Relaxed structures: amorphous SiO2/HfO2 with an oxide layer of 50% B and 50% Sn

Each slab has the added oxide between SiO2 below and HfO2 above. Learned potentials melted, quenched and relaxed it. DFT then relaxed only its middle, for up to 12 steps.

A slab (B4Hf24O110Si24Sn4), relaxed in r2SCAN:
166
Lattice="10.5 0 0 0 10.5 0 0 0 29" pbc="T T F"
O 8.543 4.627 5.347
O 1.223 1.496 5.378
O 0.797 4.043 5.371
O 10.306 6.548 5.369
O 5.775 4.204 5.608
O 3.434 2.932 5.662
O 0.224 9.252 5.707
Si 10.056 5 5.851
Si 1.808 2.898 5.987
Si 1.114 0.074 6.159
Si 7.151 4.893 6.171
O 6.842 6.506 6.203
O 2.092 7.518 6.199
O 2.669 10.062 6.212
Si 0.482 7.724 6.251
O 4.549 8.046 6.509
Si 4.738 3.371 6.565
Si 3.081 8.616 6.847
Si 5.918 7.465 7.14
O 5.706 2.26 7.335
O 0.391 0.531 7.527
O 10.038 4.964 7.482
O 1.788 3.089 7.624
O 7.397 4.171 7.617
O 6.677 8.809 7.622
O 8.363 1.619 7.712
O 4.088 4.281 7.761
O 0.072 7.45 7.826
Si 7.131 2.637 8.102
Si 9.507 0.617 8.335
O 5.611 6.534 8.432
O 2.691 8.867 8.412
O 8.942 9.605 8.44
Si 2.647 4.184 8.497
O 1.87 5.605 8.486
Si 0.286 5.98 8.507
Si 7.537 9.067 8.967
O 7.235 2.8 9.706
O 10.001 1.129 9.754
O 6.833 10.28 9.812
O 10.023 5.843 9.882
O 7.315 7.783 9.928
Si 3.372 8.966 9.916
Si 5.862 6.989 9.968
O 2.438 3.733 10.076
O 4.208 10.335 10.188
O 4.487 7.816 10.277
Si 5.665 0.034 10.935
O 2.081 8.892 10.886
O 6.147 5.825 11.03
Si 10.05 1.218 11.337
Si 7.201 2.438 11.283
O 5.838 1.588 11.402
Si 1.635 3.646 11.498
Si 10.117 6.069 11.46
O 0.584 2.424 11.654
O 10.412 7.627 11.731
O 8.547 1.639 11.792
O 0.763 4.996 11.964
Si 0.907 8.884 11.988
O 0.068 10.298 11.985
O 8.703 5.725 12.136
O 7.056 3.742 12.217
Si 7.116 5.353 12.253
O 5.832 9.743 12.311
O 2.698 3.475 12.667
O 3.327 6.907 13.2
O 1.566 8.533 13.424
O 3.991 1.63 13.528
B 3.646 2.933 13.51
O 6.557 6.033 13.596
B 2.96 8.209 13.574
O 3.765 9.226 13.9
Hf 5.192 0.177 14.024
O 7.078 1.028 14.31
O 4.247 3.815 14.356
Sn 3.515 5.606 14.679
B 8.242 1.437 14.775
O 8.769 2.72 14.844
O 0.864 2.076 14.987
Hf 10.413 3.796 15.139
O 8.325 8.111 15.122
O 9.175 0.422 15.337
Sn 6.755 6.823 15.375
O 1.675 4.942 15.52
Si 0.254 0.759 15.628
O 9.167 5.468 15.551
O 3.006 7.3 15.681
O 1.282 10.046 15.657
Sn 9.981 7.354 15.797
O 5.32 8.13 15.788
O 5.304 5.503 15.933
O 5.188 0.275 16.079
B 4.008 8.089 16.158
O 10.443 3.687 17.188
O 3.056 1.098 17.345
O 7.475 6.616 17.328
O 10.28 8.75 17.257
O 3.595 8.839 17.296
Si 5.961 0.204 17.431
O 0.052 0.923 17.356
O 7.331 1.208 17.386
O 3.517 3.674 17.429
O 0.151 6.3 17.431
O 7.019 3.981 17.612
Hf 1.946 10.068 17.567
Hf 1.849 4.883 17.717
O 6.891 9.346 17.679
Sn 5.153 4.808 17.802
Hf 8.767 4.953 17.762
O 3.494 6.103 17.84
Hf 8.779 10.134 17.789
O 5.364 0.814 18.879
Hf 3.459 2.188 18.877
Hf 0.072 2.21 18.997
Hf 7.062 2.422 19.013
O 1.707 3.37 19.119
Hf 0.053 7.519 19.087
Hf 3.581 7.63 19.085
Hf 6.945 7.679 19.064
O 1.766 8.634 19.122
O 8.883 3.383 19.182
O 5.239 3.3 19.285
O 8.792 8.675 19.258
O 8.876 0.816 19.428
O 5.525 6.066 19.37
O 8.874 6.067 19.443
O 1.694 0.792 19.455
O 1.597 6.036 19.482
O 5.244 8.586 19.483
O 0.035 1.906 21.102
O 3.541 1.902 21.097
O 7.046 1.903 21.097
O 0.044 7.158 21.111
O 3.55 7.157 21.103
O 7.045 7.156 21.106
O 0.042 4.632 21.3
O 3.545 4.629 21.288
O 7.044 4.628 21.297
O 0.04 9.878 21.303
O 3.541 9.877 21.296
O 7.044 9.875 21.299
Hf 1.791 0.495 21.586
Hf 5.293 0.491 21.58
Hf 8.791 0.495 21.587
Hf 1.795 5.748 21.587
Hf 5.295 5.746 21.585
Hf 8.792 5.747 21.593
Hf 0.041 3.159 22.687
Hf 3.543 3.16 22.679
Hf 7.042 3.155 22.683
Hf 0.042 8.411 22.696
Hf 3.544 8.408 22.689
Hf 7.042 8.408 22.693
O 5.293 1.863 23.049
O 1.79 1.867 23.053
O 8.788 1.864 23.06
O 1.796 4.308 23.109
O 5.29 4.305 23.11
O 8.79 4.306 23.117
O 1.801 7.116 23.061
O 5.294 7.113 23.062
O 8.792 7.115 23.068
O 1.792 9.559 23.117
O 5.292 9.557 23.113
O 8.79 9.559 23.121

A slab (B4Hf24O110Si24Sn4), relaxed in r2SCAN:
166
Lattice="10.5 0 0 0 10.5 0 0 0 29" pbc="T T F"
O 4.267 8.167 5.214
O 4.216 2.88 5.343
O 5.078 5.465 5.268
O 3.462 0.288 5.457
O 1.594 2.156 5.737
O 9.48 2.924 5.654
O 6.843 3.628 5.707
Si 5.203 6.975 5.893
O 1.657 8.867 5.853
Si 3.172 1.799 6.014
Si 5.261 3.991 5.968
O 6.788 7.422 5.996
Si 3.259 9.254 5.965
O 10.28 0.239 6.09
O 8.656 5.58 6.177
O 9.494 8.159 6.226
Si 0.085 1.847 6.286
Si 8.335 3.964 6.281
Si 0.212 9.227 6.577
Si 8.275 7.118 6.658
O 4.516 6.729 7.333
O 3.715 9.208 7.535
O 3.427 1.845 7.625
O 4.916 3.97 7.58
O 0.013 2.103 7.887
O 8.313 3.641 7.862
O 0.502 9.185 8.195
O 8.092 7.309 8.278
Si 3.869 7.798 8.333
Si 4.4 2.756 8.553
Si 9.313 2.744 8.755
O 2.362 7.375 8.761
O 5.733 1.923 8.948
O 8.354 1.549 9.291
Si 1.058 8.121 9.304
O 10.438 6.968 9.467
Si 8.858 7.128 9.712
O 4.578 8.087 9.758
Si 6.949 1.967 9.945
O 3.602 3.283 9.861
O 10.046 3.393 10.029
O 5.904 5.977 10.133
O 7.054 3.495 10.479
O 8.398 5.785 10.505
O 8.644 8.444 10.66
O 1.421 8.782 10.736
Si 7.014 5.045 10.863
Si 5.274 7.259 10.943
O 6.59 0.861 11.03
Si 3.139 3.065 11.409
Si 10.495 2.949 11.52
O 1.563 3.393 11.654
O 6.303 8.272 11.673
O 3.482 1.531 11.796
O 10.353 1.403 11.974
Si 7.846 8.535 12.08
O 4.427 6.593 12.166
Si 1.677 8.727 12.334
O 4.016 4.02 12.376
O 6.525 5.074 12.434
O 9.376 3.672 12.485
Si 6.741 0.724 12.604
O 2.952 9.668 12.694
O 7.943 10.072 12.8
Si 4.933 5.227 12.927
O 1.819 7.191 12.903
Si 3.784 0.511 13.03
O 8.422 7.374 13.027
O 7.102 2.229 13.139
O 0.382 9.255 13.134
O 5.362 0.167 13.187
Si 8.352 3.182 13.638
Hf 10.232 0.485 13.733
O 3.496 1.336 14.4
O 5.063 5.267 14.525
O 9.001 2.02 14.625
O 8.099 4.501 14.552
Sn 0.998 6.644 14.569
O 1.178 1.391 14.661
O 0.525 4.61 14.692
Sn 7.732 6.575 14.696
B 2.384 2.003 14.831
O 6.585 8.089 15.039
O 2.546 3.248 15.392
O 9.71 6.717 15.403
O 3.616 8.833 15.376
O 9.443 10.095 15.511
B 1.587 4.306 15.643
O 2.411 5.596 15.643
O 1.349 8.327 15.974
O 6.43 0.159 16.216
B 2.718 8.529 16.305
Hf 8.302 1.137 16.43
Hf 9.432 4.697 16.367
Sn 4.251 5.043 16.397
Hf 5.366 8.603 16.462
O 7.729 5.907 16.641
O 8.295 3.092 16.875
O 0.86 4.148 16.904
O 5.181 6.676 17.015
Sn 10.379 9.286 17.081
B 5.98 0.724 17.41
O 5.235 3.77 17.547
O 3.166 8.345 17.589
O 9.731 0.677 17.806
O 4.744 0.547 17.904
O 9.15 8.02 17.951
O 6.987 1.397 18.064
O 2.962 4.817 18.203
O 6.391 8.605 18.189
O 9.464 4.863 18.378
Hf 7.299 6.899 18.376
Hf 7.3 3.474 18.7
O 0.939 9.235 18.807
Hf 0.972 4.608 18.902
O 6.413 5.272 19.196
O 0.745 2.761 19.489
Hf 4.484 4.543 19.52
O 1.009 6.684 19.492
Hf 2.659 8.088 19.486
Hf 4.509 1.243 19.807
Hf 10.017 1.271 19.789
Hf 9.955 8.019 19.85
O 5.782 2.808 19.861
O 8.573 2.594 20.014
O 3.347 2.786 20.079
O 3.654 6.424 20.116
O 8.467 6.749 20.079
O 3.428 9.906 20.127
O 9.211 9.887 20.214
O 1.749 1.126 21.756
O 6.998 1.123 21.756
O 1.749 4.624 21.757
O 6.996 4.625 21.757
O 1.748 8.125 21.755
O 6.999 8.121 21.755
O 4.276 1.126 21.956
O 9.528 1.122 21.955
O 4.276 4.628 21.956
O 9.526 4.62 21.956
O 4.277 8.126 21.954
O 9.527 8.123 21.953
Hf 3.166 2.876 22.24
Hf 8.415 2.871 22.241
Hf 3.165 6.377 22.241
Hf 8.416 6.372 22.24
Hf 3.166 9.874 22.24
Hf 8.417 9.873 22.24
Hf 0.504 1.121 23.343
Hf 5.751 1.124 23.343
Hf 0.502 4.62 23.343
Hf 5.751 4.625 23.344
Hf 0.501 8.121 23.342
Hf 5.754 8.124 23.342
O 1.8 2.873 23.713
O 7.046 2.873 23.712
O 1.8 6.375 23.714
O 7.05 6.376 23.715
O 1.8 9.873 23.713
O 7.049 9.876 23.712
O 4.606 2.877 23.768
O 9.858 2.87 23.768
O 4.609 6.378 23.767
O 9.859 6.372 23.765
O 4.608 9.874 23.767
O 9.858 9.871 23.767

A slab (B4Hf24O110Si24Sn4), relaxed in r2SCAN:
166
Lattice="10.5 0 0 0 10.5 0 0 0 29" pbc="T T F"
O 6.141 0.869 5.224
O 4.824 8.987 5.345
O 5.346 5.989 5.403
O 8.602 1.873 5.511
O 6.362 3.542 5.451
O 3.577 0.885 5.845
Si 7.016 2.098 5.851
Si 4.957 0.007 5.952
O 0.947 1.643 5.985
O 10.083 3.88 5.974
O 9.335 6.486 6.035
Si 5.143 7.518 6.012
O 1.465 5.712 6.079
Si 9.977 2.309 6.32
Si 5.979 4.816 6.381
Si 10.425 5.354 6.531
O 6.708 7.78 6.493
O 1.809 9.721 6.637
Si 2.174 0.802 6.665
Si 7.979 6.825 6.911
O 3.753 7.246 6.875
O 7.331 5.355 7.1
Si 2.366 6.455 7.229
O 6.782 2.084 7.464
O 5.356 10.391 7.55
O 5.014 4.557 7.661
O 1.222 7.476 7.775
O 9.706 1.882 7.867
Si 1.21 9.049 7.984
O 10.347 5.186 8.146
O 8.545 7.534 8.23
Si 6.513 0.741 8.321
O 2.41 1.189 8.261
O 10.334 9.829 8.26
O 7.905 10.429 8.34
O 2.702 5.34 8.357
Si 9.359 0.531 8.701
Si 4.13 4.897 8.977
O 2.179 9.36 9.252
Si 2.493 0.387 9.676
Si 9.765 4.916 9.699
O 6.205 1.196 9.802
O 4.772 6.17 9.785
Si 8.843 7.594 9.798
O 4.074 3.618 9.973
O 8.956 3.523 10.117
O 8.647 6.028 10.139
O 10.372 7.974 10.248
O 9.349 0.752 10.295
O 3.872 0.36 10.483
O 7.888 8.628 10.568
O 1.383 1.027 10.661
O 0.451 5.093 10.829
Si 5.312 0.745 11.05
Si 0.003 0.708 11.436
Si 5.059 6.25 11.383
Si 4.474 3.497 11.568
Si 0.521 8.282 11.715
O 2.125 8.337 11.741
O 5.531 4.744 11.796
O 6.107 7.353 11.805
O 6.028 10.037 11.818
O 5.254 2.108 11.908
Si 6.961 8.712 11.893
Sn 8.523 3.266 12.078
O 10.465 9.754 12.149
O 3.683 6.606 12.189
O 10.054 1.961 12.425
O 3.119 3.669 12.399
Si 0.091 5.44 12.41
B 3.21 7.898 12.46
O 9.05 5.02 12.708
O 0.148 7.044 12.697
O 7.834 8.688 13.217
O 1.927 0.865 13.421
O 0.999 4.611 13.446
O 3.826 8.694 13.351
Hf 1.127 2.55 14.048
O 7.645 2.973 13.95
O 5.038 3.768 14.206
Sn 3.265 4.605 14.184
B 8.277 9.29 14.382
Sn 2.682 9.892 14.436
O 8.136 0.135 14.495
O 1.23 8.704 14.927
O 2.871 6.264 15.029
Si 6.337 3.478 15.091
O 10.298 2.205 15.348
O 2.484 3.174 15.252
O 8.84 8.477 15.311
Sn 8.479 1.702 15.597
Hf 1.188 6.954 15.773
O 6.442 2.015 15.864
O 9.974 5.921 15.893
O 3.617 0.054 15.958
O 6.634 4.769 16.033
B 8.987 8.252 16.647
B 9.935 5.103 16.995
O 8.017 7.55 17.341
O 0.678 4.598 17.422
O 9.989 8.731 17.421
O 8.296 2.232 17.531
O 1.479 1.496 17.642
Hf 6.67 6.04 17.634
O 4.972 7.036 17.571
O 4.666 2.297 17.718
O 8.759 4.913 17.695
O 1.53 7.203 17.657
Hf 3.281 0.72 17.794
Hf 6.456 1.128 17.938
O 7.679 10.124 18.115
O 5.103 10.169 18.41
O 2.762 9.531 18.777
O 6.309 4.594 18.986
Hf 1.218 2.802 19.073
O 2.792 4.374 19.097
Hf 1.297 5.774 19.109
Hf 4.579 8.277 19.054
Hf 0.943 8.785 19.13
Hf 8.591 3.45 19.208
Hf 8.433 8.688 19.152
Hf 4.613 3.487 19.293
O 9.951 2.003 19.649
O 6.561 2.079 19.65
O 10.23 7.138 19.644
O 6.572 7.505 19.582
O 3.062 1.9 19.686
O 10.334 4.444 19.687
O 2.931 7.093 19.73
O 9.974 9.812 19.753
O 1.286 3.153 21.3
O 4.779 3.156 21.298
O 8.287 3.153 21.297
O 1.284 8.402 21.295
O 4.779 8.405 21.294
O 8.287 8.403 21.292
O 1.288 0.626 21.489
O 4.787 0.63 21.488
O 8.289 0.628 21.49
O 1.29 5.875 21.49
O 4.787 5.879 21.489
O 8.289 5.877 21.484
Hf 3.037 1.747 21.782
Hf 6.539 1.745 21.781
Hf 10.039 1.744 21.782
Hf 3.037 6.996 21.781
Hf 6.539 6.995 21.776
Hf 10.04 6.994 21.777
Hf 1.288 4.409 22.884
Hf 4.787 4.412 22.881
Hf 8.29 4.411 22.877
Hf 1.288 9.658 22.879
Hf 4.787 9.661 22.879
Hf 8.288 9.657 22.877
O 6.537 3.12 23.249
O 6.538 8.368 23.244
O 10.037 8.366 23.247
O 3.039 0.311 23.308
O 6.538 0.309 23.307
O 10.039 0.307 23.309
O 3.037 3.12 23.254
O 10.038 3.117 23.252
O 3.04 5.562 23.311
O 6.541 5.56 23.304
O 10.037 5.56 23.306
O 3.035 8.369 23.25

A slab (B4Hf24O110Si24Sn4), relaxed in r2SCAN:
166
Lattice="10.5 0 0 0 10.5 0 0 0 29" pbc="T T F"
O 1.266 4.502 5.25
O 9.204 5.132 5.428
O 0.423 7.21 5.359
O 2.024 1.841 5.576
O 6.231 4.824 5.615
O 1.295 9.807 5.644
O 7.524 7.031 5.684
Si 0.225 5.643 5.815
O 9.134 9.117 5.799
O 6.347 9.361 5.765
O 3.734 3.728 5.96
Si 7.704 5.474 6.022
Si 2.143 3.384 6.08
Si 0.193 8.676 6.084
Si 7.675 8.526 6.246
O 3.873 10.435 6.168
Si 2.305 0.413 6.309
Si 4.957 4.532 6.644
Si 5.14 9.681 6.841
O 4.251 5.845 7.282
O 0.579 5.734 7.409
O 1.551 3.405 7.621
O 7.866 5.01 7.571
O 4.654 8.32 7.58
O 0.396 8.59 7.676
O 2.048 0.667 7.893
O 5.615 3.677 7.861
O 7.579 8.41 7.871
O 5.914 10.472 8.042
O 7.849 2.363 8.31
Si 7.139 3.821 8.39
Si 4.088 7.032 8.37
Si 1.022 4.642 8.533
O 2.556 7.418 8.72
Si 7.001 9.549 8.866
Si 1.189 8.236 9.024
O 8.316 10.418 9.154
Si 2.343 0.511 9.49
O 10.145 4.399 9.503
Si 7.965 1.411 9.597
O 2.123 5.014 9.644
O 3.934 0.763 9.738
O 4.886 6.602 9.724
O 1.748 9.549 9.816
O 7.439 4.271 9.921
O 0.151 7.532 9.982
O 6.394 8.89 10.175
O 6.516 1.394 10.327
O 1.661 1.521 10.56
O 9.161 1.779 10.577
Si 8.886 4.66 10.571
Si 5.013 1.16 10.882
O 8.796 6.21 11.071
Si 2.044 5.146 11.273
Si 4.827 6.407 11.342
Si 10.173 6.982 11.403
O 4.616 2.527 11.628
O 3.328 5.978 11.74
Si 6.024 9.096 11.728
O 2.065 3.697 11.916
O 0.737 5.861 11.857
O 5.073 10.395 11.895
O 8.953 3.82 11.984
O 5.776 5.259 11.99
Si 1.679 2.148 12.059
Si 9.224 2.228 12.124
O 5.196 7.775 12.132
O 10.094 8.094 12.583
O 7.384 9.327 12.564
O 0.195 1.976 12.696
O 8.212 1.323 12.984
Sn 5.183 3.728 13.022
O 1.967 8.323 12.995
O 2.607 1.562 13.225
B 0.675 8.354 13.379
Si 7.676 10.47 13.693
O 6.622 3.15 14.181
O 3.72 4.005 14.332
O 6.268 0.192 14.432
O 2.573 6.104 14.684
O 0.557 8.544 14.785
O 8.653 9.908 14.821
Sn 2.68 8.133 14.88
B 3.525 5.22 14.978
O 3.225 10.114 15.079
Hf 2.627 1.535 15.2
B 6.912 3.172 15.514
O 4.593 8.104 15.587
O 0.809 0.926 15.943
Hf 5.137 10.116 15.861
O 4.413 5.557 16.012
Sn 10.115 9.849 16.038
O 7.755 2.317 16.139
O 4.46 1.515 16.179
O 6.393 4.175 16.336
B 5.583 5.185 16.61
O 2.344 2.765 16.805
O 2.334 8.138 16.945
O 10.079 8.61 17.55
O 5.691 9.132 17.539
Hf 4.26 7.469 17.567
O 9.511 0.533 17.749
O 5.858 6.025 17.686
O 9.916 5.856 17.795
O 2.619 0.401 17.945
Hf 0.956 1.791 18.007
O 6.11 1.147 18.148
Hf 8.013 1.973 18.117
O 2.709 6.014 18.052
Hf 0.914 7.077 18.141
Hf 4.057 1.931 18.18
O 9.924 3.019 18.494
O 4.668 3.723 18.862
O 7.599 3.683 19.042
O 2.291 2.817 19.227
O 4.094 8.539 19.297
Hf 9.463 4.811 19.353
O 7.8 8.818 19.413
Hf 9.553 9.682 19.409
Hf 6.171 9.954 19.374
Hf 2.832 4.697 19.52
Sn 6.163 4.99 19.48
O 0.926 8.473 19.641
Hf 2.553 9.76 19.57
O 0.78 0.614 19.84
O 4.297 0.677 19.925
O 7.966 0.77 19.896
O 0.893 5.675 19.892
O 4.457 5.94 20.021
O 7.864 5.979 19.976
O 6.135 4.744 21.593
O 9.631 4.748 21.59
O 2.631 4.753 21.59
O 2.626 9.998 21.59
O 6.132 9.995 21.595
O 9.622 9.998 21.593
O 2.631 2.023 21.791
O 6.132 2.019 21.798
O 9.629 2.023 21.794
O 2.629 7.275 21.776
O 6.128 7.269 21.783
O 9.626 7.272 21.78
Hf 0.878 0.908 22.079
Hf 4.379 0.908 22.086
Hf 7.88 0.906 22.087
Hf 0.878 6.158 22.068
Hf 4.377 6.156 22.074
Hf 7.878 6.153 22.074
Hf 2.631 3.494 23.176
Hf 6.133 3.491 23.18
Hf 9.633 3.494 23.178
Hf 2.627 8.739 23.169
Hf 6.129 8.736 23.174
Hf 9.627 8.737 23.172
O 0.88 4.783 23.541
O 4.378 4.782 23.546
O 7.883 4.781 23.548
O 0.874 10.028 23.544
O 4.374 10.027 23.548
O 0.882 2.342 23.607
O 4.38 2.342 23.612
O 7.882 2.34 23.615
O 0.879 7.587 23.596
O 4.376 7.587 23.6
O 7.878 7.585 23.6
O 7.877 10.025 23.553

A slab (B4Hf24O110Si24Sn4), relaxed in r2SCAN:
166
Lattice="10.5 0 0 0 10.5 0 0 0 29" pbc="T T F"
O 4.432 2.27 5.273
O 1.666 3.479 5.39
O 6.175 0.134 5.558
O 9.395 3.806 5.617
O 7.003 2.709 5.691
O 8.606 9.774 5.942
Si 5.783 1.675 6
Si 3.135 2.977 6.006
O 7.207 5.324 6.233
O 6.801 7.912 6.215
Si 0.353 3.848 6.341
Si 7.929 3.869 6.344
O 0.163 8.031 6.265
Si 7.053 9.508 6.385
O 0.58 0.2 6.498
O 3.737 4.37 6.571
O 2.503 6.864 6.718
Si 10.016 9.482 6.681
O 2.725 1.775 7.011
O 0.433 5.36 6.958
Si 6.63 6.561 7.12
Si 0.928 6.899 7.171
Si 3.577 5.791 7.317
O 5.041 6.431 7.409
Si 1.262 1.297 7.501
O 0.365 2.667 7.488
O 5.627 1.62 7.635
O 8.175 3.65 7.93
O 6.676 9.743 7.957
O 9.646 9.429 8.25
O 7.392 6.573 8.565
Si 6.426 0.661 8.692
O 2.892 5.455 8.748
O 0.65 7.372 8.726
O 1.536 0.612 8.93
O 7.923 1.244 8.955
Si 8.015 2.843 9.319
Si 10.249 8.507 9.423
O 5.359 0.371 9.848
O 6.566 3.198 10.031
Si 7.994 6.699 10.062
O 9.355 3.097 10.191
O 8.969 7.993 10.204
O 3.829 3.709 10.335
Si 2.799 4.987 10.285
Si 1.414 0.242 10.511
O 1.193 4.653 10.494
O 9.043 5.544 10.533
O 0.773 9.166 10.576
Si 10.113 4.354 10.932
O 6.686 6.989 10.938
Si 5.259 3.32 11.035
O 2.921 0.281 11.1
Si 4.566 0.462 11.256
O 0.246 1.019 11.346
O 3.407 6.133 11.309
O 4.946 1.936 11.813
O 8.247 10.349 11.81
O 5.643 4.44 12.113
Sn 5.245 6.338 12.122
O 5.144 9.821 12.208
Si 9.57 0.538 12.436
O 10.2 4.095 12.504
O 8.644 7.933 12.874
Sn 6.923 9.221 12.863
Sn 0.376 8.256 13.099
O 10.473 10.068 13.419
O 9.071 1.616 13.526
O 7.748 5.442 13.547
O 5.902 7.567 13.456
O 10.296 6.584 13.998
Si 8.586 6.724 13.966
O 2.04 7.931 14.16
Hf 10.187 3.204 14.291
B 7.05 4.504 14.346
O 1.377 2.268 14.523
O 7.79 3.427 14.663
O 7.195 10.06 14.658
O 5.771 4.712 14.755
O 2.49 10.42 14.933
O 2.614 5.16 15.207
O 8.127 7.27 15.387
Si 2.825 8.903 15.362
Hf 7.794 1.535 15.531
O 4.416 8.779 15.454
Si 2.114 1.345 15.631
O 5.727 1.41 15.683
O 10.321 4.698 15.674
Hf 1.17 6.318 15.778
O 3.491 2.235 15.976
Hf 4.254 4.379 15.969
O 9.606 2.205 16.071
Sn 5.941 9.744 16.308
B 8.866 7.016 16.529
O 2.034 8.151 16.595
B 4.722 1.733 16.658
O 10.009 7.715 16.722
O 1.358 0.938 16.969
O 7.627 0.348 17.183
O 4.478 5.801 17.193
O 8.499 5.897 17.243
O 4.557 0.505 17.447
O 5.079 2.966 17.434
O 7.657 3.046 17.416
Hf 9.602 3.798 17.417
O 6.627 8.338 17.52
O 1.008 5.948 17.735
O 0.814 3.193 18.298
Si 6.393 3.169 18.448
Hf 0.771 8.17 18.503
O 4.475 8.404 18.659
B 5.934 8.469 18.781
O 9.971 9.82 18.778
Hf 0.932 1.024 18.907
O 2.092 9.689 19.004
Hf 8.138 0.248 19.14
O 6.343 4.667 19.062
Hf 4.263 6.228 19.081
Hf 8.038 5.976 19.207
O 3.135 4.567 19.308
O 9.412 4.558 19.315
Hf 4.014 10.363 19.307
Hf 1.262 4.892 19.399
O 6.435 1.953 19.521
O 6.24 9.729 19.462
O 2.761 1.556 19.643
O 9.52 1.707 19.558
O 2.377 7.055 19.6
O 6.257 7.214 19.604
O 9.684 7.245 19.6
O 0.923 0.641 21.263
O 4.424 0.645 21.263
O 7.93 0.641 21.264
O 0.921 5.891 21.264
O 4.42 5.894 21.262
O 7.93 5.893 21.264
O 0.922 3.17 21.459
O 4.419 3.172 21.456
O 7.92 3.17 21.461
O 0.919 8.419 21.463
O 4.418 8.421 21.46
O 7.916 8.419 21.462
Hf 2.67 2.058 21.747
Hf 6.168 2.06 21.748
Hf 9.671 2.057 21.747
Hf 2.668 7.309 21.749
Hf 6.167 7.308 21.75
Hf 9.668 7.307 21.75
Hf 0.922 4.643 22.848
Hf 4.419 4.644 22.847
Hf 7.923 4.643 22.848
Hf 0.92 9.894 22.849
Hf 4.419 9.894 22.848
Hf 7.92 9.893 22.849
O 2.669 0.689 23.22
O 6.171 0.688 23.218
O 9.671 0.687 23.221
O 2.669 5.939 23.221
O 6.171 5.937 23.219
O 9.672 5.938 23.223
O 2.672 3.497 23.273
O 6.168 3.498 23.273
O 9.671 3.497 23.271
O 2.67 8.749 23.274
O 6.165 8.747 23.276
O 9.667 8.747 23.273
